Relaxed point defects in CdIn4Sb4Se (R3m)

Each is one defect in a periodic cell, named by the atoms that it adds and removes. Nearby atoms may have rearranged, and its site needn't be the most stable one. Unless it was free, the lattice is the bulk crystal's, which may come from another functional.

One interstitial F atom (Cd16FIn64Sb64Se16, charge -1), relaxed in r2SCAN+rVV10:
161
Lattice="-18.2812 0 0 -9.1406 -15.832 0 -9.1406 5.2773 18.5299" pbc="T T T"
Cd -11.434 -11.877 0.003
Cd -20.562 -3.956 0.003
Cd -15.99 -3.951 0.003
Cd -6.851 -3.968 0.005
Cd -4.569 -0.007 0.004
Cd -0.001 0 0.003
Cd -20.563 -11.87 0.167
Se -18.184 -13.256 0.761
Se -22.948 -13.248 0.764
Se -15.989 -9.234 0.84
Se -11.429 -9.236 0.842
Se -6.86 -9.236 0.839
Se -20.561 -9.121 0.761
Se -13.706 -5.277 0.843
Se -9.142 -5.286 0.842
Se -11.425 -1.328 0.838
Se -13.69 -13.207 0.857
Se -9.17 -13.2 0.852
Se -4.57 -5.258 0.855
Se -18.268 -5.25 0.854
Se -16.012 -1.333 0.855
Se -6.836 -1.347 0.855
Se -2.283 -1.321 0.853
F -20.562 -11.87 2.5
In -18.492 -13.076 3.35
In -22.65 -13.073 3.354
In -20.559 -9.472 3.351
In -27.396 -13.218 3.488
In -13.762 -13.232 3.493
In -25.167 -9.219 3.471
In -15.962 -9.216 3.471
In -11.432 -9.241 3.474
In -22.796 -5.304 3.492
In -18.317 -5.29 3.489
In -13.714 -5.267 3.475
In -9.134 -5.28 3.473
In -11.427 -1.355 3.47
In -20.569 -1.321 3.489
In -16.005 -1.258 3.492
In -6.851 -1.28 3.491
Sb -16.129 -14.451 4.34
Sb -25.027 -14.431 4.338
Sb -20.551 -6.739 4.339
Sb -11.434 -14.505 4.401
Sb -13.704 -10.574 4.402
Sb -9.152 -10.562 4.403
Sb -22.906 -10.518 4.445
Sb -18.22 -10.524 4.447
Sb -15.998 -6.581 4.403
Sb -11.428 -6.596 4.402
Sb -6.845 -6.584 4.402
Sb -18.273 -2.638 4.4
Sb -13.73 -2.633 4.403
Sb -9.13 -2.644 4.402
Sb -4.577 -2.648 4.399
Sb -11.429 1.253 4.446
In -27.419 -10.552 7.234
In -13.715 -10.559 7.233
In -25.133 -6.6 7.233
In -20.561 -6.604 7.16
In -15.993 -6.6 7.235
In -11.426 -6.597 7.234
In -22.847 -2.64 7.226
In -18.281 -2.636 7.228
In -13.709 -2.633 7.234
In -9.144 -2.641 7.233
In -20.569 1.316 7.228
In -15.998 1.328 7.159
In -6.866 1.316 7.161
In -22.863 -10.545 7.264
In -18.264 -10.549 7.266
In -11.428 1.3 7.265
Sb -29.706 -11.872 8.189
Sb -25.143 -11.886 8.192
Sb -20.566 -11.875 8.184
Sb -15.989 -11.896 8.193
Sb -27.421 -7.913 8.191
Sb -22.838 -7.9 8.192
Sb -18.289 -7.903 8.192
Sb -13.709 -7.92 8.191
Sb -25.137 -3.959 8.188
Sb -20.563 -3.975 8.164
Sb -15.993 -3.958 8.188
Sb -11.429 -3.959 8.191
Sb -22.868 0.006 8.164
Sb -18.27 0.009 8.166
Sb -13.735 0.007 8.191
Sb -9.127 -0.003 8.194
In -29.71 -11.861 11.021
In -25.141 -11.873 11.02
In -20.569 -11.873 11.014
In -15.998 -11.877 11.02
In -27.429 -7.91 11.023
In -22.853 -7.91 11.02
In -18.285 -7.912 11.02
In -13.711 -7.914 11.023
In -25.15 -3.96 11.02
In -20.568 -3.961 10.993
In -15.988 -3.963 11.021
In -11.43 -3.96 11.023
In -22.858 0.003 10.994
In -18.281 0.004 10.995
In -13.718 0.003 11.018
In -9.143 0.002 11.022
Sb -20.57 -1.318 11.947
Sb -29.709 -9.226 11.998
Sb -25.14 -9.232 11.971
Sb -20.57 -9.235 11.974
Sb -15.999 -9.235 11.971
Sb -27.431 -5.276 11.996
Sb -22.854 -5.269 11.963
Sb -18.285 -5.271 11.964
Sb -13.707 -5.28 11.998
Sb -25.137 -1.316 11.964
Sb -16.004 -1.318 11.963
Sb -11.431 -1.317 11.971
Sb -22.851 2.637 11.963
Sb -18.287 2.638 11.964
Sb -13.713 2.642 11.974
Sb -9.146 2.641 11.975
In -29.704 -9.206 14.838
In -25.136 -9.235 14.807
In -20.566 -9.235 14.806
In -15.992 -9.236 14.806
In -27.445 -5.291 14.836
In -22.847 -5.273 14.791
In -18.284 -5.276 14.792
In -13.684 -5.295 14.838
In -25.129 -1.316 14.792
In -20.564 -1.321 14.784
In -15.999 -1.32 14.791
In -11.425 -1.322 14.806
In -22.846 2.633 14.791
In -18.278 2.632 14.792
In -13.71 2.636 14.806
In -9.138 2.638 14.807
Sb -31.987 -10.565 15.745
Sb -27.421 -10.566 15.746
Sb -25.127 -6.589 15.747
Sb -16.003 -6.591 15.745
Sb -27.41 -2.634 15.744
Sb -22.846 -2.635 15.748
Sb -18.283 -2.638 15.748
Sb -13.719 -2.636 15.745
Sb -20.562 1.314 15.748
Sb -22.85 -10.556 15.756
Sb -18.28 -10.554 15.757
Sb -20.567 -6.593 15.755
Sb -25.131 1.32 15.755
Sb -15.996 1.315 15.757
Sb -11.423 1.318 15.756
Sb -29.703 -6.596 15.875
Cd -25.088 -6.602 18.522
Cd -16.046 -6.601 18.521
Cd -27.395 -2.59 18.52
Cd -22.849 -2.634 18.525
Cd -18.285 -2.643 18.524
Cd -13.731 -2.597 18.52
Cd -20.563 1.315 18.524
Cd -22.876 5.239 18.521
Cd -18.251 5.23 18.521

One interstitial P atom (Cd7In28PSb28Se7, charge -3), relaxed in r2SCAN+rVV10:
71
Lattice="-9.1406 -7.916 0 2.2851 -11.874 0 0 -2.6387 18.5299" pbc="T T T"
Cd -2.268 -11.877 0.036
Cd -0.57 -7.841 0.048
Cd -6.772 -19.368 0.056
Cd -4.131 -16.068 0.068
Cd -6.689 -12.477 0.07
Cd -4.981 -8.13 0.075
Cd -1.854 -3.495 0.086
Se -7.421 -16.739 0.797
Se -7.016 -9.988 0.79
P -6.819 -6.576 0.768
Se -3.854 -4.979 0.83
Se -4.339 -13.463 0.934
Se 0.143 -12.843 0.939
Se -2.636 -9.293 0.935
Se -0.01 -5.329 0.913
In -7.034 -17.063 3.319
In -6.891 -9.428 3.292
Sb -6.845 -6.598 3.307
In -4.392 -5.171 3.339
In 0.004 -5.281 3.541
In -4.543 -13.225 3.553
In -0.014 -13.14 3.557
In -2.353 -9.244 3.559
Sb -6.836 -14.527 4.497
Sb -2.256 -14.523 4.538
Sb -4.617 -10.583 4.499
Sb -0.025 -10.525 4.518
Sb -2.277 -6.615 4.507
Sb -0.021 -2.638 4.488
In -4.6 -18.439 6.5
In -6.792 -14.52 7.341
In -4.586 -10.475 7.334
In -2.321 -6.637 7.344
In -0.034 -2.576 7.325
In -2.356 -14.52 7.38
In 0.036 -10.596 7.358
Sb -6.694 -19.711 8.166
Sb -4.57 -16.024 8.19
Sb -6.863 -11.866 8.233
Sb 0.02 -7.927 8.248
Sb -4.73 -7.807 8.155
Sb -2.308 -11.86 8.267
Sb -2.284 -3.966 8.251
In -6.853 -19.799 10.982
In -4.582 -15.837 11.009
In -4.598 -7.892 10.974
In -2.3 -11.851 11.096
In -6.846 -11.848 11.055
In 0.013 -7.925 11.077
In -2.276 -3.963 11.077
Sb -6.837 -17.195 12.017
Sb -2.283 -17.154 12.006
Sb -4.573 -13.218 12.012
Sb 0.012 -13.189 11.998
Sb -6.848 -9.224 12.016
Sb -2.316 -9.196 12.01
Sb 0.037 -5.285 12.026
In -2.277 -17.16 14.843
In -0.001 -13.175 14.842
In -6.868 -17.179 14.853
In -4.602 -13.198 14.851
In -6.859 -9.224 14.862
In -2.32 -9.196 14.86
In 0.022 -5.271 14.861
Sb -4.547 -18.466 15.83
Sb -6.844 -14.578 15.832
Sb -2.285 -14.518 15.783
Sb -4.573 -10.581 15.824
Sb -0.052 -10.547 15.809
Sb -2.246 -6.557 15.842
Sb -0.007 -2.633 15.811

One interstitial P atom (Cd7In28PSb28Se7, charge -1), relaxed in r2SCAN+rVV10:
71
Lattice="-9.1406 -7.916 0 2.2851 -11.874 0 0 -2.6387 18.5299" pbc="T T T"
Cd -6.817 -12.055 0.014
Cd 2.139 -11.975 0.119
Cd -0.301 -8.045 0.08
Se -6.959 -9.357 0.844
Se -0.114 -13.355 0.89
Se -4.43 -13.122 0.877
Se -2.557 -9.289 0.923
Se -4.365 -5.42 0.906
Se 0.005 -5.368 0.86
P 1.482 -9.692 1.062
In -6.986 -17.182 3.428
In -4.582 -13.199 3.486
In -0.063 -13.219 3.511
In -2.348 -9.287 3.539
In -6.891 -9.237 3.46
In -4.577 -5.313 3.528
In -0.031 -5.286 3.48
Sb -4.634 -18.467 4.355
Sb -6.872 -14.551 4.369
Sb -2.286 -6.642 4.447
Sb -0.023 -2.651 4.401
Sb -2.322 -14.556 4.455
Sb -4.634 -10.586 4.466
Sb -0.064 -10.612 4.503
In -4.597 -18.464 7.191
In -6.875 -14.522 7.204
In 0.013 -2.627 7.223
In -2.318 -14.525 7.281
In -4.602 -10.561 7.286
In -0.052 -10.587 7.31
In -2.289 -6.609 7.275
Sb -6.851 -19.794 8.203
Sb -4.602 -15.854 8.21
Sb -6.872 -11.907 8.221
Sb -4.597 -7.915 8.19
Sb 0.008 -7.936 8.22
Sb -2.263 -3.954 8.162
Sb -2.323 -11.906 8.259
In -6.835 -19.761 11.035
In -4.606 -15.826 11.047
In -4.588 -7.901 11.024
In -2.215 -3.909 10.977
In -6.854 -11.86 11.058
In -2.285 -11.881 11.085
In 0.024 -7.909 11.054
Sb -2.223 -17.104 11.846
Sb -4.568 -13.202 12.017
Sb 0.041 -13.182 11.999
Sb -6.846 -9.229 12.014
Sb -2.285 -9.223 11.958
Sb 0.018 -5.278 12.008
Sb -6.85 -17.161 12.061
In -2.134 -17.034 14.643
In 0.074 -13.116 14.839
In -2.251 -9.195 14.783
In 0.045 -5.19 14.85
In -6.795 -17.156 14.931
In -4.531 -13.174 14.856
In -6.827 -9.147 14.865
Sb -4.336 -18.345 15.664
Sb -2.194 -14.469 15.75
Sb -4.537 -10.523 15.748
Sb -2.231 -6.561 15.733
Sb -6.82 -14.495 15.782
Sb -0.009 -10.507 15.815
Sb 0.057 -2.582 15.851
Se -6.425 -18.877 18.29
Cd -3.904 -18.313 18.458
Cd -2.232 -14.478 18.528
Cd -4.764 -10.661 18.505
Cd -2.185 -6.675 18.51

One interstitial P atom (Cd7In28PSb28Se7, charge -2, atomic moments summing to 0.5 μB), relaxed in r2SCAN+rVV10:
71
Lattice="-9.1406 -7.916 0 2.2851 -11.874 0 0 -2.6387 18.5299" pbc="T T T"
Cd -6.684 -12.464 0.048
Cd -2.271 -11.865 0.013
Cd -0.574 -7.845 0.02
Cd -6.746 -19.344 0.122
Cd -4.131 -16.096 0.124
Cd -5.023 -8.09 0.126
Cd -1.862 -3.484 0.062
Se -7.409 -16.718 0.784
Se -7.017 -9.972 0.785
Se -3.85 -4.989 0.828
Se -4.334 -13.458 0.901
Se 0.145 -12.831 0.909
Se -2.647 -9.284 0.901
Se -0.012 -5.324 0.853
P -6.829 -6.56 1.021
In -7.036 -17.055 3.306
In -6.903 -9.448 3.294
In -4.392 -5.192 3.332
In -4.544 -13.23 3.511
In -0.019 -13.139 3.516
In -2.359 -9.254 3.513
In -0.013 -5.291 3.471
Sb -6.858 -6.617 3.645
Sb -6.85 -14.51 4.447
Sb -0.047 -2.667 4.445
Sb -2.256 -14.525 4.486
Sb -4.611 -10.6 4.46
Sb -0.036 -10.524 4.473
Sb -2.265 -6.633 4.469
In -4.577 -18.455 6.818
In -6.839 -14.504 7.276
In -2.304 -14.507 7.314
In -0.012 -10.551 7.298
In -4.583 -10.541 7.281
In -2.279 -6.611 7.294
In -0.033 -2.626 7.267
Sb -6.785 -19.755 8.123
Sb -4.639 -7.876 8.129
Sb -4.571 -15.925 8.159
Sb -6.867 -11.871 8.225
Sb -2.296 -11.871 8.263
Sb 0.021 -7.918 8.265
Sb -2.283 -3.972 8.253
In -6.838 -19.789 10.968
In -4.585 -15.855 11.014
In -4.608 -7.881 10.974
In -6.845 -11.859 11.051
In -2.296 -11.851 11.099
In 0.005 -7.907 11.102
In -2.275 -3.956 11.083
Sb -6.845 -17.196 12.019
Sb -2.284 -17.153 12.008
Sb -4.57 -13.223 12.003
Sb 0.026 -13.183 11.993
Sb -6.846 -9.228 11.999
Sb -2.324 -9.198 12.008
Sb 0.033 -5.267 12.045
In 0.032 -13.187 14.846
In -6.85 -9.221 14.849
In -6.861 -17.195 14.87
In -2.296 -17.165 14.857
In -4.589 -13.181 14.857
In -2.338 -9.192 14.867
In 0.035 -5.253 14.89
Sb -6.828 -14.581 15.81
Sb -2.272 -14.515 15.76
Sb -0.062 -10.552 15.786
Sb -2.246 -6.549 15.827
Sb -4.547 -18.488 15.874
Sb -4.585 -10.569 15.864
Sb 0.027 -2.62 15.863

One interstitial P atom (Cd7In28PSb28Se7, atomic moments summing to 0.5 μB), relaxed in r2SCAN+rVV10:
71
Lattice="-9.1406 -7.916 0 2.2851 -11.874 0 0 -2.6387 18.5299" pbc="T T T"
Cd -6.831 -11.99 0.019
Cd -2.22 -11.817 0.023
Cd -2.173 -4.046 0.008
Cd 2.122 -12.014 0.064
Cd -0.298 -8.023 0.083
Se -0.113 -13.356 0.893
Se -4.448 -13.064 0.905
Se -6.965 -9.327 0.85
Se -2.536 -9.265 0.931
Se -4.396 -5.376 0.902
Se 0.03 -5.373 0.869
P 1.567 -9.679 1.004
In -6.94 -17.181 3.403
In -4.579 -13.193 3.529
In -0.058 -13.212 3.521
In -6.897 -9.239 3.475
In -4.573 -5.303 3.536
In -0.018 -5.285 3.495
In -2.339 -9.277 3.554
Sb -4.62 -18.47 4.367
Sb -6.867 -14.562 4.375
Sb -2.281 -6.632 4.445
Sb -0.026 -2.654 4.414
Sb -2.311 -14.552 4.465
Sb -4.629 -10.574 4.47
Sb -0.035 -10.591 4.473
In -4.599 -18.465 7.205
In -6.872 -14.533 7.212
In -0.004 -2.634 7.239
In -2.317 -14.527 7.292
In -4.606 -10.557 7.29
In -0.048 -10.578 7.289
In -2.288 -6.601 7.272
Sb -6.86 -19.796 8.195
Sb -4.597 -15.857 8.221
Sb -6.876 -11.91 8.205
Sb -2.319 -11.899 8.239
Sb -4.591 -7.91 8.187
Sb 0.004 -7.938 8.215
Sb -2.277 -3.961 8.193
In -6.846 -19.775 11.021
In -6.854 -11.866 11.033
In -4.579 -7.894 11.012
In 0.021 -7.918 11.045
In -2.233 -3.925 11.011
In -4.596 -15.825 11.056
In -2.288 -11.871 11.063
Sb -2.248 -17.122 11.928
Sb -6.849 -17.17 12.043
Sb -4.567 -13.194 12.005
Sb 0.024 -13.182 11.994
Sb -6.844 -9.232 11.979
Sb -2.286 -9.221 11.959
Sb 0.022 -5.283 11.993
In -2.113 -17.059 14.733
In -4.548 -13.177 14.834
In 0.066 -13.167 14.821
In -6.83 -9.192 14.812
In -2.259 -9.212 14.777
In 0.063 -5.232 14.819
In -6.838 -17.169 14.893
Sb -4.406 -18.395 15.698
Sb -6.816 -14.517 15.784
Sb -2.227 -14.469 15.775
Sb -4.543 -10.527 15.757
Sb -0.028 -10.545 15.819
Sb -2.202 -6.584 15.762
Sb 0.054 -2.621 15.811
Se -6.417 -18.883 18.157
Cd -3.906 -18.193 18.521
Cd -4.759 -10.633 18.517

One interstitial P atom (Cd16In64PSb64Se16, charge +1), relaxed in r2SCAN+rVV10:
161
Lattice="-18.2812 0 0 -9.1406 -15.832 0 -9.1406 5.2773 18.5299" pbc="T T T"
Cd -22.84 -15.812 0.02
Cd -18.279 -15.822 0.014
Cd -25.129 -11.867 0.004
Cd -20.557 -11.861 0.011
Cd -15.995 -11.86 0.004
Cd -22.846 -7.911 0.001
Cd -18.286 -7.906 0.01
Cd -13.715 -7.905 0.014
Cd -9.13 -7.917 0.009
Cd -11.424 -3.941 0.02
Cd -4.572 0.002 0.021
Cd -11.427 -11.858 0.056
Cd -20.569 -3.968 0.15
Cd -6.865 -3.962 0.059
Cd -16.004 -3.935 0.069
Cd -18.273 0.012 0.134
Se -22.845 -13.179 0.844
Se -18.275 -13.183 0.843
Se -13.71 -13.188 0.84
Se -20.563 -9.226 0.845
Se -16.003 -9.225 0.843
Se -6.844 -9.237 0.842
Se -6.856 -1.324 0.849
Se -9.14 -13.167 0.871
Se -11.426 -9.216 0.851
Se -18.268 -5.276 0.884
Se -13.715 -5.264 0.85
Se -9.157 -5.288 0.854
Se -4.592 -5.288 0.884
Se -15.979 -1.307 0.878
Se -11.425 -1.303 0.855
Se -2.287 -1.315 0.867
In -27.421 -13.173 3.5
In -22.846 -13.18 3.473
In -18.28 -13.183 3.47
In -13.707 -13.189 3.469
In -25.12 -9.234 3.477
In -20.56 -9.227 3.475
In -16.002 -9.236 3.474
In -11.418 -9.222 3.476
In -22.86 -5.282 3.513
In -18.267 -5.274 3.515
In -13.704 -5.271 3.479
In -9.148 -5.287 3.48
In -20.568 -1.312 3.501
In -15.984 -1.311 3.511
In -11.421 -1.3 3.487
In -6.85 -1.318 3.478
Sb -25.131 -14.496 4.411
Sb -20.563 -14.494 4.419
Sb -15.991 -14.508 4.389
Sb -11.424 -14.502 4.415
Sb -18.285 -10.553 4.418
Sb -22.836 -10.549 4.42
Sb -13.702 -10.547 4.386
Sb -9.132 -10.534 4.415
Sb -20.56 -6.593 4.418
Sb -15.979 -6.601 4.415
Sb -11.428 -6.594 4.422
Sb -6.864 -6.601 4.423
Sb -18.275 -2.629 4.423
Sb -13.696 -2.637 4.415
Sb -9.137 -2.645 4.388
Sb -4.57 -2.637 4.424
In -27.411 -10.538 7.244
In -13.689 -10.535 7.211
In -20.56 -6.588 7.245
In -15.986 -6.598 7.242
In -11.427 -6.594 7.249
In -9.141 -2.659 7.213
In -18.277 -2.63 7.249
In -13.708 -2.643 7.241
In -20.559 1.334 7.244
In -15.997 1.333 7.238
In -6.837 1.322 7.216
In -22.819 -10.56 7.254
In -18.307 -10.566 7.251
In -25.134 -6.597 7.253
In -22.851 -2.631 7.252
In -11.425 1.354 7.252
Sb -15.977 -11.862 8.129
Sb -9.131 -0.011 8.125
Sb -29.699 -11.859 8.186
Sb -25.124 -11.861 8.184
Sb -27.422 -7.906 8.204
Sb -22.843 -7.915 8.188
Sb -18.275 -7.919 8.176
Sb -13.706 -7.913 8.2
Sb -25.136 -3.955 8.192
Sb -20.562 -3.951 8.196
Sb -15.994 -3.959 8.19
Sb -11.424 -3.958 8.192
Sb -22.841 0.01 8.192
Sb -18.276 0.009 8.192
Sb -13.708 0.003 8.166
Sb -20.563 -11.87 8.287
In -15.927 -11.874 10.94
In -9.106 -0.051 10.935
In -29.681 -11.868 11.015
In -25.126 -11.868 11.01
In -27.417 -7.903 11.031
In -22.839 -7.905 11.012
In -18.278 -7.901 10.996
In -13.689 -7.908 11.028
In -25.123 -3.959 11.02
In -20.557 -3.951 11.023
In -15.995 -3.965 11.016
In -11.423 -3.97 11.021
In -22.832 0.006 11.019
In -18.272 0.004 11.02
In -13.728 -0.014 10.982
In -20.557 -11.871 11.155
Sb -9.065 2.601 11.837
Sb -15.993 -9.247 11.915
Sb -11.415 -1.306 11.902
Sb -29.694 -9.235 11.982
Sb -25.124 -9.228 11.955
Sb -20.55 -9.202 11.99
Sb -27.412 -5.266 11.982
Sb -22.838 -5.273 11.974
Sb -18.276 -5.278 11.973
Sb -13.711 -5.275 11.986
Sb -25.114 -1.319 11.967
Sb -20.552 -1.314 11.977
Sb -15.994 -1.329 11.966
Sb -22.822 2.642 11.97
Sb -18.263 2.641 11.972
Sb -13.725 2.606 11.973
In -8.974 2.561 14.625
In -15.961 -9.258 14.723
In -11.397 -1.33 14.709
In -29.712 -9.218 14.806
In -25.162 -9.217 14.775
In -20.592 -9.05 14.805
In -27.431 -5.264 14.809
In -18.255 -5.263 14.796
In -13.721 -5.276 14.815
In -22.884 -5.236 14.799
In -25.126 -1.319 14.793
In -20.549 -1.31 14.803
In -15.995 -1.34 14.793
In -13.882 2.563 14.788
In -22.841 2.651 14.795
In -18.331 2.659 14.795
P -11.256 3.836 15.28
Sb -31.994 -10.555 15.771
Sb -22.853 -10.561 15.769
Sb -27.427 -10.542 15.767
Sb -29.713 -6.585 15.766
Sb -25.14 -6.586 15.76
Sb -16.006 -6.638 15.755
Sb -20.572 -6.465 15.813
Sb -27.414 -2.617 15.76
Sb -22.842 -2.611 15.767
Sb -18.271 -2.64 15.765
Sb -13.683 -2.61 15.751
Sb -25.081 1.302 15.814
Sb -20.581 1.32 15.774
Sb -16.117 1.266 15.815
Sb -18.306 -10.535 15.877
Sb -11.482 1.315 15.897

One interstitial Co atom (Cd7CoIn28Sb28Se7, charge +3, atomic moments summing to 1.9 μB), relaxed in r2SCAN+rVV10:
71
Lattice="-9.1406 -7.916 0 2.2851 -11.874 0 0 -2.6387 18.5299" pbc="T T T"
Cd -4.542 -15.813 0.072
Cd -2.272 -11.871 0.14
Cd 2.273 -11.861 0.134
Cd -6.87 -11.847 0.078
Cd -4.565 -7.899 0.066
Cd -0.002 -7.926 0.08
Cd -2.269 -3.944 0.131
Se -6.84 -17.138 0.839
Se -4.569 -13.181 0.84
Se -6.856 -9.216 0.842
Se -4.55 -5.268 0.85
Se 0.008 -13.192 0.901
Se -2.283 -9.235 0.852
Se 0.01 -5.28 0.851
In -6.86 -17.137 3.475
In -4.581 -13.177 3.476
In -0.008 -13.188 3.541
In -6.865 -9.221 3.478
In -2.292 -9.222 3.488
In -4.574 -5.267 3.487
In -0.004 -5.267 3.488
Sb -6.855 -14.509 4.391
Sb -2.302 -14.512 4.408
Sb -4.575 -10.547 4.389
Sb 0.002 -10.542 4.402
Sb -6.859 -6.592 4.389
Sb -2.285 -6.591 4.403
Sb 0.009 -2.639 4.411
In -4.575 -18.465 7.204
In -6.854 -14.509 7.208
In -2.297 -14.501 7.223
In -4.568 -10.543 7.202
In 0.008 -10.543 7.216
In -2.29 -6.59 7.223
In 0.015 -2.636 7.228
Sb -6.852 -19.785 8.173
Sb -4.573 -15.833 8.172
Sb -6.838 -11.877 8.172
Sb -2.283 -11.858 8.163
Sb -4.578 -7.911 8.167
Sb 0.004 -7.907 8.17
Sb -2.286 -3.947 8.163
In -6.841 -19.758 10.979
In -4.577 -15.826 10.976
In -6.815 -11.865 10.979
In -2.277 -11.831 10.968
In -4.579 -7.908 10.975
In 0.026 -7.909 10.974
In -2.277 -3.937 10.968
Sb -2.276 -17.138 11.924
Sb -4.531 -13.191 11.939
Sb 0.006 -13.169 11.92
Sb -6.86 -9.235 11.946
Sb -2.276 -9.195 11.938
Sb 0.018 -5.257 11.917
Sb -6.846 -17.138 11.976
In -2.347 -17.227 14.72
In -4.533 -13.172 14.74
In -0.015 -13.082 14.715
In -6.813 -9.267 14.744
In -2.287 -9.237 14.735
In 0.151 -5.32 14.705
In -6.834 -17.151 14.785
Co 0.018 -15.825 15.412
Sb -4.584 -18.509 15.81
Sb -6.778 -14.521 15.818
Sb -2.26 -14.534 15.85
Sb -4.54 -10.554 15.806
Sb 0.002 -10.501 15.817
Sb -2.221 -6.551 15.843
Sb -0.019 -2.641 15.845

One interstitial Co atom (Cd7CoIn28Sb28Se7, charge +1, atomic moments summing to 1.9 μB), loosely relaxed in r2SCAN+rVV10:
71
Lattice="-9.1406 -7.916 0 2.2851 -11.874 0 0 -2.6387 18.5299" pbc="T T T"
Cd -4.549 -15.84 0.045
Cd -6.871 -11.879 0.037
Cd -4.566 -7.926 0.04
Cd -2.274 -11.892 0.101
Cd -0.003 -7.947 0.056
Cd -2.275 -3.967 0.087
Cd -0.007 -0.022 0.091
Se -6.846 -17.169 0.854
Se -4.571 -13.208 0.852
Se 0.006 -13.216 0.907
Se -2.284 -9.257 0.869
Se -6.855 -9.245 0.858
Se -4.556 -5.291 0.864
Se 0.005 -5.3 0.867
In -6.87 -17.149 3.489
In -4.581 -13.191 3.487
In -0.011 -13.2 3.542
In -6.867 -9.233 3.495
In -2.295 -9.232 3.505
In -4.578 -5.278 3.499
In -0.006 -5.277 3.502
Sb -6.852 -14.523 4.416
Sb -2.299 -14.527 4.428
Sb -4.574 -10.564 4.412
Sb -0.001 -10.56 4.425
Sb -6.861 -6.603 4.409
Sb -2.284 -6.604 4.425
Sb 0.007 -2.653 4.435
In -4.587 -18.475 7.238
In -6.866 -14.523 7.246
In -4.585 -10.562 7.241
In -2.309 -14.519 7.256
In -0.012 -10.557 7.252
In -2.301 -6.598 7.255
In -0.008 -2.647 7.265
Sb -6.859 -19.803 8.193
Sb -4.578 -15.853 8.201
Sb -6.852 -11.898 8.196
Sb -2.291 -11.887 8.188
Sb -4.582 -7.933 8.184
Sb -0.004 -7.928 8.192
Sb -2.293 -3.968 8.198
In -6.857 -19.784 11.015
In -4.584 -15.849 11.025
In -6.835 -11.887 11.017
In -2.286 -11.868 11.009
In -4.589 -7.923 11.006
In 0.014 -7.922 11.011
In -2.29 -3.962 11.025
Sb -2.279 -9.233 11.939
Sb 0.015 -5.288 11.947
Sb -6.852 -17.169 11.994
Sb -2.28 -17.173 11.969
Sb -4.543 -13.219 11.961
Sb 0.006 -13.2 11.958
Sb -6.859 -9.258 11.958
In -2.302 -9.271 14.746
In -2.339 -17.256 14.784
In -6.86 -17.161 14.818
In -4.57 -13.202 14.778
In -0.019 -13.111 14.774
In -6.82 -9.279 14.77
In 0.052 -5.304 14.76
Co -0.02 -15.845 15.438
Sb -4.596 -18.536 15.796
Sb -2.285 -14.55 15.834
Sb -6.828 -14.534 15.788
Sb -4.546 -10.591 15.792
Sb -0.01 -10.533 15.807
Sb -2.251 -6.652 15.816
Sb 0.003 -2.625 15.818

One interstitial Co atom (Cd7CoIn28Sb28Se7, charge -1, atomic moments summing to 1.7 μB), loosely relaxed in r2SCAN+rVV10:
71
Lattice="-9.1406 -7.916 0 2.2851 -11.874 0 0 -2.6387 18.5299" pbc="T T T"
Se 0.008 -12.922 0.693
Se -4.821 -5.46 0.661
Se 0.259 -5.428 0.676
Se -4.42 -13.223 0.839
Se -6.926 -9.367 0.824
Se -2.331 -9.133 0.821
Se -6.866 -17.172 0.88
Cd -2.299 -3.961 1.005
In -4.573 -5.333 3.232
In -0.021 -5.256 3.242
In -0.03 -13.086 3.274
In -6.907 -9.28 3.449
In -2.327 -9.16 3.443
In -6.872 -17.127 3.512
In -4.513 -13.233 3.469
Co -2.32 -3.936 3.692
Sb -2.204 -14.561 4.449
Sb -6.88 -14.461 4.379
Sb -4.571 -10.573 4.386
Sb -0.044 -10.526 4.399
Sb -6.831 -6.607 4.356
Sb -0.093 -2.627 4.436
Sb -2.269 -6.543 4.453
In -4.554 -18.459 7.186
In -6.861 -14.499 7.213
In -4.59 -10.554 7.224
In -0.014 -10.555 7.225
In -2.279 -14.495 7.302
In -2.287 -6.594 7.289
In -0.012 -2.634 7.278
Sb -6.84 -19.772 8.17
Sb -4.568 -15.85 8.19
Sb -6.86 -11.889 8.219
Sb -2.287 -11.848 8.224
Sb -4.577 -7.928 8.2
Sb 0.021 -7.928 8.198
Sb -2.28 -3.969 8.26
In -6.858 -19.771 11.008
In -4.543 -15.868 11.036
In -4.559 -7.905 11.036
In -0.013 -7.889 11.033
In -6.898 -11.883 11.063
In -2.277 -11.804 11.067
In -2.288 -3.975 11.082
Sb -4.556 -13.206 11.892
Sb -6.858 -17.146 11.968
Sb 0.007 -13.193 11.954
Sb -6.849 -9.232 11.957
Sb -2.258 -17.179 12.074
Sb -2.273 -9.189 12.076
Sb -0.015 -5.299 12.089
In -4.562 -13.192 14.702
In -6.863 -17.122 14.801
In -0.005 -13.193 14.785
In -6.843 -9.227 14.79
In -2.169 -17.222 14.945
In -2.288 -9.075 14.951
In -0.123 -5.351 14.962
Sb -4.574 -18.464 15.717
Sb -6.823 -14.484 15.716
Sb -2.298 -14.517 15.698
Sb -4.546 -10.586 15.687
Sb -0.003 -10.565 15.704
Sb 0.02 -2.645 15.699
Sb -2.284 -6.598 16.276
Cd -4.726 -10.686 18.447
Cd -6.796 -22.366 18.462
Cd -4.677 -18.485 18.479
Cd -6.672 -14.624 18.475
Cd -2.277 -14.349 18.462
Cd 0.051 -10.648 18.465
